Relaxed structures: GaAs0.9375Sb0.0625/Al0.25Ga0.75As0.5625Sb0.4375 on GaAs(001)

Each layer is strained to the substrate's lattice, and an alloy is one quasirandom cell.

A superlattice of the two layers (Al7As38Ga41Sb10), relaxed in r2SCAN:
96
Lattice="7.9917 0 0 0 7.9917 0 0 0 35.2397" pbc="T T T"
Ga 3.994 0 0.643
Ga 0.003 0.072 0.71
Ga 4.014 3.999 0.684
Ga 7.969 3.932 0.757
As 2.017 0.011 2.107
As 5.976 0.008 2.104
As 2.015 3.989 2.119
As 5.972 3.988 2.153
Ga 2.027 1.998 3.543
Ga 1.998 5.997 3.536
Ga 5.992 6.004 3.545
Ga 5.963 1.987 3.552
As 0.001 1.995 4.92
As 3.993 1.995 5.001
As 0.001 5.999 4.965
As 3.993 5.998 4.974
Ga 0.001 0.026 6.365
Ga -0.001 3.972 6.36
Ga 3.995 4.002 6.408
Ga 3.993 7.986 6.412
As 1.976 0.017 7.809
As 6.014 0.017 7.809
As 1.976 3.979 7.809
As 6.015 3.979 7.809
Ga 1.908 5.996 9.192
Ga 6.081 5.994 9.195
Ga 1.993 1.995 9.27
Ga 5.997 1.997 9.272
As 0.001 1.992 10.705
As 3.993 1.992 10.709
As 0.001 5.999 10.7
Sb 3.993 5.996 10.71
Ga 7.989 0.001 12.147
Ga 0.007 3.994 12.122
Ga 3.998 0.088 12.235
Ga 3.986 3.903 12.217
As 1.974 0.016 13.616
As 6.017 0.014 13.622
As 1.971 3.977 13.606
As 6.017 3.976 13.567
Ga 6.035 2.026 15.028
Ga 1.997 5.987 15.024
Ga 5.993 5.958 15.003
Ga 1.958 2.001 15.052
As 4.008 2.015 16.41
As 4.007 5.968 16.445
As 7.981 2.013 16.506
As 7.978 5.969 16.451
Al 4.078 0.014 17.808
Ga 0.007 4.007 17.942
Ga 3.991 3.97 17.894
Al 7.9 7.971 17.859
As 5.97 0.015 19.335
As 5.977 3.985 19.333
Sb 2.013 0.009 19.385
As 2.018 3.972 19.383
Ga 5.935 5.99 20.731
Ga 5.99 2.007 20.797
Ga 2.097 5.897 20.878
Al 1.997 2.09 20.951
As 4.046 2.015 22.3
As 7.937 2.014 22.31
As 4.068 5.979 22.302
Sb 7.957 5.982 22.354
Al 4.095 0.005 23.716
Ga 4.091 3.995 23.744
Ga 7.899 0.118 23.853
Ga 7.881 3.882 23.863
Sb 2.035 0.046 25.337
As 5.949 0.036 25.319
Sb 2.025 3.955 25.336
As 5.948 3.956 25.31
Ga 5.983 5.971 26.686
Ga 5.913 2.019 26.805
Ga 1.982 5.996 26.9
Ga 2.118 2 27.026
As 4.082 2.021 28.434
Sb 7.947 2.009 28.444
Sb 4.052 5.983 28.42
Sb 7.912 5.975 28.431
Al 4.122 0.119 29.929
Ga 4.032 3.904 30.001
Ga 7.974 3.994 30.116
Al 7.84 7.985 30.066
Sb 2.029 0.033 31.476
As 2.043 3.946 31.477
As 5.962 3.964 31.522
As 5.934 0.043 31.555
Ga 2.125 5.895 32.939
Ga 5.885 5.985 32.907
Ga 5.988 2.018 33.031
Al 1.997 2.091 33.077
Sb 0 5.975 34.416
As 4.002 2.022 34.481
As 7.98 2.025 34.486
As 4.011 5.973 34.466
